Relaxed structures: AgV on amorphous ZrO2

The learned potential PET-MAD made the oxide and the electrode by melting and quenching. DFT then relaxed the atoms toward forces of 0.1 eV/Å.

A periodic stack of oxide and electrode (Ag40O84V39Zr42), relaxed in r2SCAN:
205
Lattice="10.5 0 0 0 10.5 0 0 0 26.848" pbc="T T T"
Zr 3.274 3.096 0.098
Zr 0.964 6.434 0.269
Zr 9.284 9.807 0.659
Zr 9.933 2.82 0.823
O 7.958 8.05 0.761
Zr 6.669 1.52 0.979
O 0.365 4.695 1.071
O 0.143 0.84 1.239
O 5.129 3.178 1.187
O 0.129 8.205 1.158
O 3.406 0.877 1.264
O 4.903 8.554 1.26
O 7.873 3.281 1.389
O 7.567 10.303 1.726
Zr 6.598 4.879 1.794
O 4.725 6.035 1.817
O 2.487 3.145 2.015
O 1.987 6.484 2.131
O 2.455 9.166 2.3
Zr 6.969 8.396 2.421
Zr 1.784 0.599 2.487
O 7.486 6.352 2.85
Zr 3.742 7.598 2.796
O 5.837 1.359 2.939
O 10.308 2.966 2.91
Zr 1.235 4.559 3.085
Zr 4.272 2.831 3.242
Zr 0.671 8.025 3.179
O 10.356 6.13 3.513
O 8.714 8.511 3.51
O 5.885 4.207 3.637
O 0.436 10.031 3.659
O 5.423 8.12 3.878
O 8.511 1.056 4.036
O 2.8 1.408 4.056
O 3.16 4.512 4.064
O 2.349 7.598 4.393
Zr 8.729 6.639 4.615
Zr 6.554 1.014 4.849
Zr 9.479 2.762 4.869
O 0.798 3.955 5.048
O 8.518 4.665 5.029
O 4.913 2.397 5.203
Zr 9.482 10.079 5.151
O 10.315 8.023 5.436
O 4.984 10.263 5.54
Zr 6.421 4.337 5.574
O 6.878 6.568 5.691
O 7.477 9.714 5.652
O 7.462 2.58 5.79
Zr 3.321 0.824 5.978
O 10.132 1.262 6.011
Zr 2.61 4.329 6.035
Zr 5.77 8.327 5.975
Zr 1.982 7.939 6.341
O 1.994 9.935 6.317
O 3.982 7.802 6.499
O 4.707 4.682 6.657
O 2.436 2.477 6.847
O 1.832 5.936 6.98
Ag 9.779 5.013 8.013
Ag 5.564 1.512 8.127
V 4.61 4.276 8.509
Ag 6.854 6.452 8.569
Ag 10.375 2.426 8.655
V 2.656 2.899 8.651
Ag 7.433 3.662 8.798
V 2.221 5.337 8.804
Ag 8.192 8.864 8.848
Ag 5.406 8.949 9.055
Ag 0.107 7.337 9.394
Ag 2.578 8.504 9.35
Ag 0.186 10.187 9.396
Ag 8.126 1.078 9.462
Ag 3.564 0.481 9.687
V 4.399 6.401 9.805
V 0.792 4.42 10.447
Ag 8.725 5.608 10.483
Ag 5.636 2.106 10.751
V 3.386 3.978 10.798
Ag 1.518 1.776 10.992
V 6.01 4.766 11.004
V 2.154 6.425 11.108
Ag 6.722 10.069 11.283
V 6.255 7.417 11.376
Ag 8.978 8.259 11.525
Ag 8.271 3.244 11.868
V 4.064 8.302 11.912
Ag 1.246 9.025 11.886
Ag 9.335 0.404 12.051
V 4.362 5.775 12.339
Ag 3.6 0.609 12.616
Ag 10.426 6.274 12.701
V 2.035 4.501 12.778
V 7.427 6.089 12.813
V 4.468 3.237 12.877
Ag 0.151 2.47 13.211
Ag 6.662 1.469 13.32
V 2.546 7.2 13.648
V 5.635 9.518 13.656
V 6.254 4.366 13.788
V 7.704 8.598 13.935
Ag 1.165 0.049 14.127
V 5.387 7.055 14.102
Ag 9.314 4.438 14.386
V 9.982 8.271 14.5
V 3.878 4.974 14.644
V 8.826 0.194 14.857
V 3.84 9.257 14.869
Ag 2.186 2.916 15.024
V 1.371 5.859 15.142
V 7.89 6.443 15.41
Ag 4.741 2.064 15.56
Ag 7.463 2.635 15.624
V 1.55 8.258 15.83
V 6.503 10.413 15.918
Ag 10.233 2.214 16.079
V 3.704 6.985 16.104
V 6.04 8.016 16.207
V 5.985 5.377 16.255
Ag 2.496 0.52 16.484
V 8.401 8.687 16.581
V 10.391 10.032 16.607
V 3.858 4.574 16.853
Ag 8.741 4.412 17.222
Ag 10.212 6.831 17.271
V 8.118 0.574 17.45
Ag 1.058 4.175 17.461
V 4.24 9.092 17.475
Ag 6.015 3.172 17.906
Ag 2.268 6.569 18.204
V 7.555 6.706 18.165
Ag 3.228 2.334 18.255
V 5.127 6.616 18.337
V 5.524 0.459 18.385
Ag 1.748 9.288 18.517
Ag 0.467 1.312 18.646
V 6.668 8.939 18.626
Ag 9.471 9.242 19.02
O 6.633 3.706 20.01
O 8.308 6.06 20.107
O 4.688 6.004 20.155
O 5.403 0.797 20.259
O 6.974 8.93 20.537
O 1.845 5.492 20.616
Zr 10.363 6.191 20.639
O 3.387 2.732 20.662
Zr 6.531 6.953 20.847
O 10.265 4.037 20.856
O 0.971 7.872 20.88
O 8.219 1.886 20.97
Zr 4.957 4.018 20.974
Zr 8.224 3.829 21.23
Zr 3.054 7.19 21.173
Zr 0.737 9.924 21.302
Zr 7.136 0.338 21.403
O 1.361 1.343 21.399
O 2.851 9.471 21.391
Zr 3.678 0.771 21.469
Zr 1.668 3.557 21.588
O 9.196 9.882 21.678
O 4.962 7.686 22.022
O 6.508 5.181 22.1
O 3.473 4.724 22.348
O 9.845 6.177 22.551
O 5.585 2.861 22.684
O 5.332 0.036 22.79
O 2.698 7.158 23.172
O 3.126 1.53 23.292
O 8.572 3.64 23.265
O 0.669 9.332 23.352
O 7.659 0.695 23.532
O 1.208 3.968 23.556
O 7.467 8.412 23.713
Zr 5.402 8.574 23.727
Zr 9.112 9.762 23.708
Zr 6.107 4.572 24.046
Zr 2.865 5.197 24.225
O 10.141 1.047 24.328
Zr 9.796 5.206 24.338
Zr 5.04 1.625 24.352
O 7.733 5.72 24.477
O 4.796 6.13 24.531
Zr 1.964 8.389 24.618
O 3.768 9.409 24.599
Zr 8.495 2.22 24.735
Zr 1.617 1.316 24.795
O 4.186 3.62 24.866
O 1.218 6.354 24.986
O 6.58 2.835 25.184
O 9.171 9.091 25.638
O 3.535 1.403 25.733
O 9.54 3.635 25.729
Zr 7.779 7.359 25.723
O 5.785 8.129 25.718
O 1.693 10.116 25.844
O 9.59 6.398 26.052
O 5.68 0.495 26.346
O 1.359 2.589 26.319
O 2.994 5.167 26.503
O 2.841 7.835 26.495
O 8.53 1.287 26.691
Zr 4.642 6.672 26.7
O 6.522 5.79 26.804
Zr 3.833 9.934 26.776

A periodic stack of oxide and electrode (Ag40O84V39Zr42), relaxed in r2SCAN:
205
Lattice="10.5 0 0 0 10.5 0 0 0 26.9588" pbc="T T T"
O 5.955 9.688 0.042
Zr 7.29 0.846 0.371
Zr 2.126 2.853 0.355
Zr 6.931 5.658 0.359
O 3.122 0.991 0.529
Zr 9.482 3.161 0.562
O 0.77 4.311 1.039
O 0.196 7.048 1.246
O 2.966 6.27 1.282
Zr 9.123 8.601 1.337
O 0.312 1.863 1.48
O 8.695 4.949 1.482
O 7.863 2.53 1.606
Zr 2.103 8.27 1.659
O 5.862 0.959 1.98
O 5.924 4.871 1.987
O 0.436 9.452 2.046
O 3.379 3.067 2.131
O 8.463 10.443 2.192
O 3.597 9.526 2.335
Zr 3.941 1.112 2.529
O 7.971 7.499 2.477
Zr 3.852 5.004 2.708
Zr 0.108 5.487 2.676
Zr 10.464 0.679 3.059
Zr 7.473 4.011 3.096
O 1.971 1.008 3.534
O 2.333 7.67 3.535
O 6.117 9.247 3.584
O 1.849 4.905 3.692
O 4.693 6.606 3.717
Zr 7.102 0.571 3.778
O 6.312 2.643 3.935
O 9.397 4.363 3.879
O 8.952 1.681 4.057
O 10.318 6.818 4.232
Zr 4.246 8.652 4.169
Zr 7.321 7.777 4.38
O 4.416 0.625 4.502
O 4.196 4.124 4.609
O 7.157 5.565 4.616
O 8.338 9.503 4.768
O 0.241 10.493 5.223
Zr 1.557 7.126 5.368
Zr 2.244 0.63 5.48
Zr 2.155 3.983 5.58
O 2.855 9.134 5.579
O 0.791 2.468 5.704
Zr 9.19 5.384 5.707
Zr 5.149 5.75 5.675
O 5.626 7.79 5.676
Zr 5.351 2.426 5.77
O 7.057 1.234 5.85
Zr 9.27 1.861 6.078
O 3.133 5.975 6.087
O 3.283 2.288 6.182
O 0.658 5.298 6.17
O 8.5 7.291 6.163
Zr 9.539 9.158 6.396
O 8.755 3.663 6.588
O 5.77 4.114 6.697
O 0.672 8.153 6.764
O 9.202 0.36 7.514
Ag 5.902 8.664 7.977
Ag 2.948 8.826 8.321
Ag 3.605 1.015 8.394
Ag 6.365 1.007 8.533
Ag 8.611 7.36 8.545
Ag 6.077 5.807 8.627
Ag 3.037 5.858 8.573
Ag 1.845 3.254 8.867
Ag 4.71 3.433 9.213
V 8.769 10.052 9.326
Ag 1.019 0.648 9.441
Ag 0.414 5.586 9.469
Ag 0.572 8.41 9.706
Ag 8.406 2.325 10.05
V 4.476 7.465 10.167
Ag 8.261 5.289 10.267
V 4.92 10.028 10.271
V 6.868 7.895 10.475
V 7.121 10.299 11.041
Ag 2.84 4.609 11.137
V 2.759 9.498 11.141
Ag 3.006 1.784 11.243
Ag 0.277 2.997 11.238
V 8.944 8.198 11.318
Ag 5.92 2.296 11.405
V 9.72 0.193 11.481
Ag 5.613 5.194 11.494
V 2.422 7.242 11.465
Ag 10.303 5.862 12.207
V 5.118 8.094 12.202
V 8.136 3.846 12.472
V 0.702 8.682 12.566
V 4.686 0.082 12.713
V 7.56 6.506 12.808
V 7.521 8.879 13.111
Ag 7.555 1.074 13.296
Ag 4.26 3.4 13.369
V 3.752 6.18 13.398
V 1.664 0.48 13.478
V 3.063 8.762 13.525
Ag 1.518 4.085 13.569
V 9.912 2.357 13.802
V 9.875 10.288 13.856
V 6.854 3.522 14.118
V 1.606 6.726 14.264
Ag 9.539 7.581 14.426
V 9.038 4.809 14.475
V 5.466 8.434 14.495
V 5.855 5.932 14.588
Ag 5.579 1.123 15.173
V 1.24 8.892 15.337
Ag 2.752 2.355 15.406
V 3.291 10.166 15.523
V 3.284 5.173 15.566
V 8.634 2.086 15.72
V 3.697 7.612 15.795
Ag 8.037 9.782 15.807
V 0.546 0.66 15.891
V 0.14 3.143 15.871
V 7.441 7.024 15.908
V 5.263 3.75 16.011
V 7.514 4.458 16.39
Ag 10.195 5.725 16.651
V 5.535 9.322 16.811
V 5.45 6.135 17.215
Ag 9.842 8.288 17.373
Ag 2.013 6.779 17.619
Ag 4.205 1.382 17.662
Ag 6.998 1.054 17.776
Ag 1.846 9.648 17.922
Ag 1.526 2.099 18.099
Ag 3.36 4.262 18.18
V 6.928 8.167 18.23
Ag 9.745 0.432 18.274
Ag 9.135 3.14 18.321
V 4.406 8.341 18.379
Ag 6.09 3.605 18.605
Ag 8.154 5.808 18.615
O 7.823 8.733 19.846
O 4.072 9.563 19.806
Ag 5.577 6.149 19.884
O 1.283 5.004 20.128
Zr 9.805 8.467 20.409
Zr 2.514 6.502 20.642
O 5.667 2.903 20.715
O 8.948 3.389 20.716
O 1.428 8.327 20.657
Zr 6.017 9.339 20.746
O 9.801 10.414 20.809
O 9.285 6.427 21.065
Zr 10.332 4.664 21.43
Zr 2.857 9.778 21.446
O 7.074 0.365 21.743
O 2.662 1.442 21.781
Zr 4.013 3.006 21.769
O 3.456 4.955 21.843
O 3.698 7.793 21.842
Zr 7.279 3.388 21.909
O 6.576 5.26 22.136
O 6.428 7.902 22.065
O 4.699 10.228 22.256
O 1.22 6.274 22.482
Zr 8.941 0.112 22.61
O 9.505 8.573 22.58
Zr 8.113 6.532 22.853
O 0.77 3.643 23.084
O 8.797 4.506 23.086
O 5.532 2.585 23.211
O 1.695 9.796 23.179
O 8.013 2.031 23.367
Zr 4.935 7.27 23.421
Zr 5.945 0.514 23.631
O 10.367 1.145 23.624
Zr 2.337 5.046 23.718
Zr 1.888 1.462 23.794
O 3.219 3.168 23.794
Zr 0.852 8.005 23.77
O 9.711 6.642 24.248
O 7.575 9.908 24.193
O 2.908 7.254 24.284
Zr 9.558 2.954 24.366
O 6.852 6.955 24.381
O 4.434 5.416 24.501
O 5.151 8.993 24.631
O 3.54 0.688 24.671
Zr 5.047 3.373 25.182
O 1.122 2.416 25.593
O 1.667 5.489 25.609
O 5.818 1.426 25.716
O 0.6 8.134 25.7
Zr 7.036 8.543 25.669
O 9.519 4.399 25.841
O 6.606 4.237 26.026
O 8.709 1.921 26.129
Zr 10.308 6.28 26.161
Zr 3.526 6.467 26.24
Zr 4.128 10.161 26.278
O 3.686 3.926 26.547
O 5.495 6.894 26.709
O 8.338 7.14 26.749
O 8.44 9.701 26.729
O 3.106 8.464 26.782

A periodic stack of oxide and electrode (Ag40O84V39Zr42), relaxed in r2SCAN:
205
Lattice="10.5 0 0 0 10.5 0 0 0 26.7715" pbc="T T T"
Zr 7.569 9.362 0.048
O 2.802 1.974 0.089
Zr 3.771 3.953 0.173
O 5.535 5.152 0.291
Zr 7.368 1.987 0.411
O 9.38 3.004 0.383
O 1.609 7.987 0.54
O 0.68 0.619 0.901
O 9.583 8.763 0.915
O 5.989 0.113 1.028
O 2.723 5.453 1.072
O 7.888 5.785 1.226
O 3.332 10.149 1.313
O 8.38 0.443 1.458
O 0.076 5.693 1.656
O 1.168 3.163 1.786
Zr 5.89 6.55 1.757
O 4.454 7.942 1.805
O 7.193 8.204 1.891
Zr 2.43 1.449 2.159
O 7.3 3.001 2.223
O 3.856 3.412 2.303
Zr 9.593 3.654 2.371
Zr 9.077 7.019 2.426
Zr 2.422 8.408 2.368
Zr 9.877 10.399 2.569
Zr 5.286 9.723 2.791
Zr 2.167 4.699 3.004
O 1.545 10.343 3.126
O 4.173 1.02 3.212
O 0.173 8.332 3.217
Zr 5.626 2.507 3.271
O 9.89 1.86 3.385
O 8.705 5.105 3.445
O 2.343 6.678 3.531
O 5.903 5.97 3.585
O 6.502 0.74 3.819
O 3.649 9.126 3.926
O 0.424 4.202 4.14
O 6.193 8.766 4.34
O 2.195 2.095 4.366
O 8.748 7.267 4.548
O 8.996 9.935 4.466
Zr 2.597 0.004 5.001
O 3.014 4.708 4.976
O 5.532 3.192 5.072
Zr 0.278 2.276 5.34
Zr 9.429 5.338 5.297
Zr 6.349 6.98 5.312
Zr 10.384 8.548 5.26
Zr 7.254 10.181 5.41
Zr 2.671 6.686 5.635
O 1.894 8.617 5.623
O 0.619 0.291 5.69
O 0.436 6.58 5.847
O 9.157 3.437 6.074
O 7.437 5.389 6.105
O 4.554 6.934 6.087
Zr 3.427 3.057 6.151
O 3.851 0.957 6.304
O 7.488 1.467 6.412
Zr 6.916 3.426 6.604
O 7.274 8.43 6.644
O 1.557 2.989 6.755
O 4.939 3.63 7.493
V 4.566 0.329 7.979
V 7.072 0.842 8.178
V 6.639 9.136 8.292
Ag 7.643 6.212 8.615
Ag 8.973 3.659 8.707
Ag 1.962 6.422 8.665
V 5.139 2.42 8.926
Ag 9.605 8.643 8.943
Ag 1.779 9.369 8.918
Ag 4.186 8.108 9.023
Ag 1.201 3.685 9.113
Ag 9.898 1.089 9.406
Ag 4.472 5.337 9.56
Ag 2.642 1.396 9.697
Ag 10.041 5.965 10.047
V 5.149 0.027 10.206
V 7.283 1.965 10.298
V 7.688 9.981 10.316
V 6.919 4.375 10.519
Ag 6.415 7.419 10.701
Ag 1.683 7.543 11.255
V 4.745 2.728 11.36
V 9.174 3.774 11.423
Ag 2.412 4.777 11.363
Ag 0.576 10.116 11.4
Ag 0.88 2.378 11.701
Ag 9.363 7.957 11.899
V 5.905 0.735 12.147
Ag 4.23 8.365 12.138
Ag 3.076 0.634 12.396
Ag 5.02 5.256 12.406
Ag 8.692 0.893 12.468
V 6.924 3.048 12.534
V 7.908 5.591 12.463
Ag 0.192 5.661 12.993
Ag 7.112 8.916 12.979
Ag 2.232 3.423 13.847
V 9.15 3.459 13.829
Ag 2.723 6.421 13.809
Ag 1.568 8.975 13.77
Ag 0.286 0.975 14.11
V 4.863 2.432 14.148
Ag 4.877 10.112 14.252
V 6.784 4.478 14.444
Ag 5.558 7.058 14.461
V 9.409 8.946 14.656
V 7.06 1.595 14.758
V 8.794 6.071 14.955
V 4.307 4.724 15.222
Ag 2.749 0.98 15.263
V 0.606 4.73 15.693
V 0.679 7.121 15.848
Ag 6.736 9.066 15.796
Ag 3.298 8.747 15.925
V 8.687 0.508 16.035
V 8.514 3.541 16.11
V 5.863 3.151 16.396
Ag 0.492 2.138 16.525
V 6.673 5.638 16.6
V 3.057 6.131 16.606
V 0.64 9.354 16.573
V 3.147 3.328 16.677
V 8.969 8.203 16.775
V 5.181 0.565 16.984
V 9.345 5.638 17.322
V 7.648 1.647 17.641
Ag 2.592 0.376 17.923
Ag 5.02 7.761 17.864
V 1.306 5.37 17.972
V 4.429 4.691 18.067
V 2.106 8.084 18.256
V 5.032 1.991 18.453
V 7.162 3.956 18.45
Ag 7.274 9.597 18.45
Ag 10.039 0.292 18.556
V 10.417 7.65 18.63
Ag 9.816 3.167 18.733
Ag 7.473 6.857 18.913
Ag 2.003 2.832 19.047
O 1.521 6.582 19.551
O 4.17 4.93 19.957
O 2.759 8.909 20.11
O 4.913 1.508 20.307
Zr 4.753 9.9 20.288
O 6.937 4.006 20.35
O 10.113 8.156 20.541
Zr 3.427 6.717 20.657
Zr 1.018 9.675 20.911
Zr 5.004 3.41 21.066
O 9.646 4.437 21.199
Zr 0.303 6.164 21.236
O 4.868 7.861 21.312
O 6.517 9.834 21.307
O 7.08 6.534 21.421
Zr 8.105 8.557 21.395
O 1.478 1.162 21.479
Zr 0.396 2.871 21.852
O 1.5 4.61 22.036
Zr 7.872 4.78 22.029
O 1.929 7.193 22.102
O 4.018 10.339 22.22
O 9.272 9.925 22.34
O 4.15 5.517 22.463
O 9.382 6.741 22.582
O 3.857 2.768 22.68
O 6.307 3.67 22.725
O 1.496 9.618 22.903
O 9.319 2.417 22.962
Zr 5.668 6.755 22.98
Zr 2.573 0.861 23.324
O 7.169 8.386 23.322
Zr 5.641 9.894 23.434
O 6.834 1.033 23.479
O 1.529 2.622 23.736
Zr 2.717 4.37 23.724
Zr 8.855 0.684 23.892
O 4.447 8.07 23.91
O 7.287 5.76 23.988
Zr 2.408 8.056 23.969
Zr 5.668 2.622 24.338
O 4.359 0.977 24.456
Zr 8.922 7.392 24.474
O 2.441 6.172 24.777
O 4.31 4.046 24.963
O 0.536 7.762 25.013
O 0.146 0.879 25.12
O 9.107 9.306 25.155
O 2.493 9.824 25.25
O 7.254 3.37 25.485
O 5.795 9.609 25.529
O 9.574 5.755 25.657
O 7.881 0.741 25.763
O 1.68 4.123 25.887
O 7.449 7.421 25.967
Zr 7.548 5.277 26.098
Zr 0.466 9.526 26.203
Zr 4.352 0.259 26.435
Zr 0.702 2.375 26.402
Zr 1.053 6.115 26.489
O 5.322 2.197 26.591

A periodic stack of oxide and electrode (Ag40O84V39Zr42), relaxed in r2SCAN:
205
Lattice="10.5 0 0 0 10.5 0 0 0 27.119" pbc="T T T"
Zr 7.319 8.287 0.039
O 6.082 3.52 0.083
Zr 7.782 4.899 0.133
O 2.266 5.527 0.052
Zr 6.94 1.537 0.33
O 8.703 2.698 0.27
O 8.048 10.176 0.292
Zr 4.296 5.343 0.454
O 10.482 0.946 1.095
O 8.534 6.845 1.08
O 3.922 7.321 1.174
O 0.649 3.439 1.329
O 0.028 8.724 1.385
O 2.714 9.955 1.479
O 5.338 1.026 1.585
O 3.504 3.851 1.783
O 6.238 8.6 1.854
O 0.541 6.259 2.002
O 8.187 4.259 2.107
O 5.69 5.65 2.08
Zr 9.422 2.539 2.308
O 7.713 1.456 2.355
Zr 1.657 4.662 2.527
Zr 1.059 10.286 2.522
Zr 4.109 2.035 2.782
Zr 4.96 7.329 2.944
Zr 9.655 7.504 3.037
Zr 6.783 10.247 3.062
O 8.56 9.269 3.322
O 2.316 1.298 3.435
Zr 6.882 4.719 3.526
O 10.229 1.141 3.702
O 10.498 3.762 3.73
O 3.076 6.475 3.703
O 5.358 3.315 3.859
O 8.156 6.318 4.012
O 0.577 8.9 4.009
O 5.132 0.761 4.199
O 5.869 8.685 4.309
O 2.565 3.76 4.357
O 5.618 6.046 4.696
O 0.192 6.367 4.695
Zr 1.028 2.335 4.928
O 7.864 3.564 4.917
O 7.57 0.573 4.996
Zr 1.942 7.399 5.179
Zr 9.374 10.221 5.191
Zr 3.985 4.867 5.354
O 3.059 9.038 5.377
Zr 9.488 4.856 5.503
Zr 6.185 2.179 5.554
Zr 7.211 7.263 5.796
Zr 4.842 9.696 5.816
O 8.79 8.434 5.865
O 0.416 0.81 6.114
O 0.209 3.573 6.352
O 5.053 3.646 6.441
O 2.838 6.093 6.361
O 8.156 5.771 6.698
O 5.286 0.878 6.77
O 5.804 8.256 6.83
Ag 10.489 8.761 7.808
V 0.029 1.274 8.049
Ag 8.217 0.065 8.335
Ag 2.861 2.394 8.683
Ag 7.674 2.655 8.854
Ag 6.52 8.551 8.91
Ag 5.307 0.845 9.068
V 1.077 0.364 9.232
Ag 10.196 3.815 9.188
Ag 7.587 5.649 9.275
Ag 5.22 3.903 9.476
Ag 10.49 6.541 9.459
Ag 4.659 6.651 9.673
Ag 2.208 8.396 9.744
Ag 2.349 4.955 9.822
V 9.413 9.103 10.343
V 9.293 1.185 10.839
V 3.306 0.698 10.97
V 4.778 9.225 11.026
V 7.051 10.443 10.977
Ag 1.29 2.601 11.084
V 8.555 3.591 11.308
V 6.554 2.246 11.414
V 6.857 7.852 11.387
V 8.654 6.488 11.566
V 0.638 10.471 11.798
Ag 3.942 3.317 11.88
V 3.138 6.479 11.917
V 0.676 7.584 11.916
V 10.419 5.173 12.012
V 5.839 5.512 12.009
V 2.616 9.11 12.39
V 8.956 9.197 12.496
V 4.612 0.485 12.785
V 7.992 1.391 13.094
V 10.114 2.772 13.122
V 4.689 7.961 13.273
V 6.498 9.829 13.399
V 2.046 1.019 13.529
Ag 1.972 4.184 13.499
Ag 7.956 4.691 13.628
V 6.902 7.199 13.703
V 4.692 5.484 13.863
Ag 5.763 2.897 13.981
V 2.112 6.903 13.956
Ag 9.649 6.968 14.053
V 0.771 9.115 14.149
V 9.978 0.713 14.262
V 3.216 9.257 14.83
V 8.479 9.385 14.824
Ag 4.079 1.174 15.52
Ag 8.688 2.973 15.561
Ag 6.88 0.92 15.707
Ag 1.037 2.613 15.689
Ag 0.3 5.248 15.672
V 3.92 6.789 15.675
Ag 3.523 3.935 15.793
Ag 5.882 8.817 15.816
Ag 6.26 4.782 16.005
V 1.54 0.026 16.294
Ag 7.993 6.897 16.266
V 10.112 8.636 16.339
V 1.591 7.698 16.462
Ag 9.372 0.727 17.174
V 3.543 9.225 17.169
Ag 6.914 2.709 17.933
Ag 1.847 4.809 17.925
Ag 4.015 2.28 18.036
Ag 9.64 3.791 17.996
Ag 4.575 5.028 18.235
Ag 8.068 8.906 18.188
Ag 5.777 0.049 18.255
Ag 10.185 6.647 18.292
Ag 5.519 7.591 18.305
Ag 1.202 1.913 18.36
Ag 7.435 5.464 18.494
V 0.826 9.282 18.652
V 2.716 7.738 18.881
V 2.867 10.349 18.97
O 10.405 9.459 20.426
O 0.503 2.289 20.637
O 2.606 6.818 20.584
O 3.26 0.632 20.723
O 7.748 1.741 20.655
O 7.607 5.311 20.8
O 6.172 9.918 20.791
Zr 8.149 10.279 20.933
O 5.209 7.3 21.086
O 5.131 3.744 21.238
O 0.046 5.892 21.194
Zr 0.854 7.712 21.233
Zr 1.043 0.529 21.318
Zr 7.185 3.424 21.414
O 2.594 4.038 21.471
Zr 3.977 5.653 21.616
Zr 4.441 9.393 21.583
Zr 0.546 4.037 21.671
Zr 3.791 2.323 21.919
Zr 7.078 6.82 21.852
O 8.326 8.396 21.861
O 9.631 0.531 22.322
O 2.352 9.004 22.277
O 9.029 3.614 22.571
O 1.965 1.561 22.918
O 4.585 0.612 22.966
O 5.719 5.754 23.098
O 6.707 2.651 23.237
O 3.004 6.318 23.314
O 0.24 8.264 23.315
O 7.36 10.325 23.3
O 4.995 8.528 23.473
O 0.825 4.429 23.629
O 8.38 6.513 23.586
Zr 8.547 1.551 23.772
O 3.878 3.18 23.797
Zr 8.81 8.706 23.914
Zr 2.141 8.17 24.212
Zr 9.356 4.893 24.321
Zr 5.651 10.268 24.576
Zr 2.758 1.443 24.783
Zr 5.422 6.888 24.756
O 9.688 2.772 24.927
Zr 2.379 5.035 24.948
O 9.376 10.426 24.93
Zr 5.706 3.221 24.952
O 6.979 8.361 25.024
O 3.184 9.884 25.026
O 0.96 6.473 25.103
O 7.485 4.445 25.21
O 7.069 1.417 25.404
O 4.482 4.92 25.545
O 4.653 1.52 25.61
O 3.624 7.329 25.601
O 2.031 3.185 25.773
O 1.109 0.844 25.944
O 9.316 8.088 26.076
O 1.399 8.606 26.342
O 9.717 5.099 26.434
O 5.372 9.435 26.532
Zr 0.265 2.571 26.602
O 6.258 6.423 26.708
Zr 10.211 9.925 26.703
Zr 3.472 8.956 27.028
Zr 0.294 6.846 27.085
